Relaxed structures: I4/mmm OsAl2(001) on R-3c Al2O3(01-12)

5 cells of OsAl2(001) on 2 of Al2O3(01-12), with [120] along [20-2-1]; the film is strained by +2.7% and −4.6% in the plane and +1.5% along its normal. The learned potential PET-MAD placed the film on the substrate, for up to three pairs of terminations. DFT then relaxed up to 6 Å on each side of the interface, with the rest of the substrate held and the rest of the film rigid, and the same atoms of each slab alone.

The interface (100 Al, 60 O and 30 Os atoms), relaxed in r2SCAN+rVV10:
190
Lattice="4.7491 5.1145 0 -4.7491 5.1145 0 0 0 56" pbc="T T F"
O -0.766 3.574 7.189
O -1.608 6.132 7.187
O 3.141 6.132 7.187
O -0.766 8.689 7.189
Al -2.239 2.68 7.596
Al -0.135 5.237 7.596
Al 4.614 5.237 7.596
Al -2.239 7.795 7.596
O 0.93 1.597 8.102
O -3.304 4.154 8.102
O 1.445 4.154 8.102
O 0.93 6.712 8.102
Al 0.019 3.032 8.878
Al -2.392 5.589 8.877
Al 2.357 5.589 8.877
Al 0.019 8.146 8.878
O -1.639 2.291 9.327
O -0.735 4.849 9.328
O 4.014 4.849 9.328
O -1.639 7.406 9.327
O 0.736 3.118 10.604
O -3.111 5.676 10.603
O 1.638 5.676 10.603
O 0.736 8.232 10.604
Al -0.001 4.905 10.99
Al -2.373 7.463 10.989
Al 2.376 7.462 10.989
Al -0.001 10.02 10.99
O -0.92 1.233 11.697
O -1.454 3.791 11.697
O 3.295 3.791 11.697
O -0.92 6.348 11.697
Al 0 2.676 12.405
Al -2.375 5.233 12.405
Al 2.375 5.233 12.405
Al 0 7.79 12.405
O 1.647 1.909 12.761
O -4.022 4.466 12.761
O 0.727 4.466 12.761
O 1.647 7.023 12.761
O -0.727 2.763 14.106
O -1.647 5.32 14.106
O 3.102 5.32 14.106
O -0.727 7.878 14.106
Al 0 4.553 14.461
Al -2.374 7.11 14.461
Al 2.374 7.11 14.461
Al 0 9.668 14.461
O 1.454 3.438 15.169
O -3.829 5.995 15.169
O 0.92 5.995 15.169
O 1.454 8.553 15.169
Al 0 2.323 15.877
Al -2.374 4.881 15.877
Al 2.374 4.881 15.877
Al 0 7.438 15.877
O -0.727 4.114 16.232
O -1.647 6.671 16.232
O 3.102 6.671 16.232
O -0.727 9.228 16.232
O 0.727 2.411 17.578
O -3.102 4.968 17.578
O 1.647 4.968 17.578
O 0.727 7.525 17.578
Al 0 4.201 17.933
Al -2.374 6.758 17.933
Al 2.374 6.758 17.933
Al 0 9.315 17.933
O -0.92 5.636 18.641
O 3.832 5.648 18.635
O -1.455 8.203 18.63
O -1.453 3.085 18.655
Al 2.371 4.526 19.333
Al -0.003 7.084 19.341
Al 0.004 1.969 19.36
Al -2.368 4.531 19.374
O 0.729 3.755 19.727
O -3.093 6.319 19.72
O 1.639 6.315 19.694
O 0.733 8.878 19.71
O 3.097 4.642 21.011
O -0.713 7.143 21.011
O -0.741 2.052 21.071
O -1.628 4.608 21.105
Al 0.007 3.853 21.444
Al -2.344 6.398 21.432
Al 2.348 6.406 21.382
Al 0.003 8.958 21.414
O -3.814 5.302 22.099
O 1.478 7.821 22.12
O 1.443 2.724 22.159
O 0.955 5.274 22.175
Al 2.43 4.178 22.744
Al -0.01 1.594 22.779
Al -2.38 4.184 22.915
Al -0.004 6.827 22.866
O -0.768 8.499 23.058
O -1.675 6.061 23.214
O -0.683 3.315 23.26
O 3.223 5.82 23.275
Al -2.088 6.819 24.972
Al -0.368 3.296 25.113
Al 3.441 5.364 25.09
Al -3.192 4.095 25.25
Al 0.686 6.213 25.31
Os 0.639 1.117 26.411
Os 1.656 4.139 26.443
Os -1.233 5.152 26.722
Os 2.573 7.257 26.699
Os -0.32 8.213 26.666
Al 3.522 5.178 27.834
Al -2.258 7.21 27.828
Al -0.204 3.115 27.856
Al -3.194 4.193 27.899
Al 0.69 6.165 27.921
Al 0.648 1.088 29.411
Al 1.635 4.135 29.399
Al -1.243 5.167 29.37
Al 2.58 7.229 29.366
Al -0.312 8.231 29.361
Os -0.288 3.123 30.732
Os -3.138 4.146 30.732
Os 3.511 5.169 30.732
Os 0.661 6.192 30.732
Os -2.188 7.215 30.732
Al 0.661 1.077 32.086
Al 1.611 4.146 32.086
Al -1.239 5.169 32.086
Al 2.561 7.215 32.086
Al -0.289 8.238 32.086
Al -0.289 3.123 33.582
Al -3.138 4.146 33.582
Al 3.51 5.169 33.582
Al 0.661 6.192 33.582
Al -2.189 7.215 33.582
Os 0.661 1.077 34.935
Os 1.611 4.146 34.935
Os -1.238 5.169 34.935
Os 2.561 7.215 34.935
Os -0.288 8.238 34.935
Al -0.289 3.123 36.288
Al -3.138 4.146 36.288
Al 3.51 5.169 36.288
Al 0.661 6.192 36.288
Al -2.188 7.215 36.288
Al 0.661 1.077 37.785
Al 1.611 4.146 37.785
Al -1.239 5.169 37.785
Al 2.56 7.215 37.785
Al -0.289 8.238 37.785
Os -0.288 3.123 39.138
Os -3.138 4.146 39.138
Os 3.511 5.169 39.138
Os 0.661 6.192 39.138
Os -2.188 7.215 39.138
Al 0.661 1.077 40.491
Al 1.611 4.146 40.491
Al -1.239 5.169 40.491
Al 2.561 7.215 40.491
Al -0.289 8.238 40.491
Al -0.289 3.123 41.987
Al -3.138 4.146 41.987
Al 3.51 5.169 41.987
Al 0.661 6.192 41.987
Al -2.189 7.215 41.987
Os 0.661 1.077 43.341
Os 1.611 4.146 43.341
Os -1.238 5.169 43.341
Os 2.561 7.215 43.341
Os -0.288 8.238 43.341
Al -0.287 3.124 44.659
Al -3.136 4.147 44.659
Al 3.512 5.17 44.659
Al 0.663 6.193 44.659
Al -2.187 7.216 44.659
Al 0.665 1.078 46.162
Al 1.615 4.146 46.162
Al -1.235 5.17 46.162
Al 2.565 7.215 46.162
Al -0.285 8.238 46.162
Os -0.282 3.122 47.486
Os -3.132 4.145 47.486
Os 3.517 5.168 47.486
Os 0.668 6.191 47.486
Os -2.182 7.214 47.486
Al 0.668 1.079 48.834
Al 1.618 4.148 48.834
Al -1.231 5.171 48.834
Al 2.568 7.217 48.834
Al -0.281 8.239 48.834

The strained slab of I4/mmm OsAl2(001) alone (60 Al and 30 Os atoms), relaxed in r2SCAN+rVV10:
90
Lattice="4.7491 5.1145 0 -4.7491 5.1145 0 0 0 38.4" pbc="T T F"
Al -0.27 3.134 7.398
Al -3.118 4.156 7.397
Al 3.529 5.18 7.397
Al 0.681 6.202 7.398
Al -2.169 7.225 7.397
Os 0.68 1.088 8.746
Os 1.63 4.157 8.747
Os -1.219 5.179 8.747
Os 2.58 7.225 8.748
Os -0.269 8.248 8.746
Al -0.269 3.134 10.07
Al -3.119 4.157 10.07
Al 3.53 5.179 10.07
Al 0.68 6.202 10.07
Al -2.169 7.225 10.069
Al 0.679 1.088 11.554
Al 1.629 4.157 11.554
Al -1.221 5.18 11.554
Al 2.578 7.226 11.554
Al -0.271 8.248 11.554
Os -0.271 3.134 12.895
Os -3.121 4.157 12.895
Os 3.528 5.18 12.895
Os 0.678 6.202 12.895
Os -2.171 7.226 12.895
Al 0.678 1.088 14.248
Al 1.628 4.157 14.248
Al -1.222 5.179 14.248
Al 2.578 7.225 14.248
Al -0.272 8.248 14.248
Al -0.272 3.134 15.745
Al -3.122 4.157 15.745
Al 3.527 5.18 15.745
Al 0.678 6.202 15.745
Al -2.172 7.225 15.745
Os 0.678 1.088 17.098
Os 1.628 4.157 17.098
Os -1.221 5.18 17.098
Os 2.578 7.225 17.098
Os -0.271 8.248 17.098
Al -0.272 3.134 18.451
Al -3.121 4.157 18.451
Al 3.527 5.179 18.451
Al 0.678 6.202 18.451
Al -2.172 7.225 18.451
Al 0.678 1.088 19.947
Al 1.628 4.157 19.947
Al -1.222 5.18 19.947
Al 2.577 7.225 19.947
Al -0.272 8.248 19.947
Os -0.271 3.134 21.301
Os -3.121 4.157 21.301
Os 3.528 5.18 21.301
Os 0.678 6.202 21.301
Os -2.171 7.225 21.301
Al 0.678 1.088 22.654
Al 1.628 4.157 22.654
Al -1.222 5.179 22.654
Al 2.578 7.225 22.654
Al -0.272 8.248 22.654
Al -0.272 3.134 24.15
Al -3.122 4.157 24.15
Al 3.527 5.18 24.15
Al 0.678 6.202 24.15
Al -2.172 7.225 24.15
Os 0.678 1.088 25.503
Os 1.628 4.157 25.503
Os -1.221 5.18 25.503
Os 2.578 7.225 25.503
Os -0.271 8.248 25.503
Al -0.27 3.134 26.822
Al -3.119 4.157 26.822
Al 3.529 5.18 26.822
Al 0.68 6.203 26.822
Al -2.17 7.226 26.822
Al 0.682 1.088 28.325
Al 1.632 4.157 28.325
Al -1.218 5.18 28.325
Al 2.581 7.226 28.325
Al -0.268 8.249 28.325
Os -0.265 3.133 29.649
Os -3.115 4.156 29.649
Os 3.534 5.179 29.649
Os 0.684 6.202 29.649
Os -2.165 7.225 29.649
Al 0.685 1.09 30.996
Al 1.635 4.158 30.996
Al -1.214 5.181 30.996
Al 2.585 7.227 30.996
Al -0.265 8.25 30.996
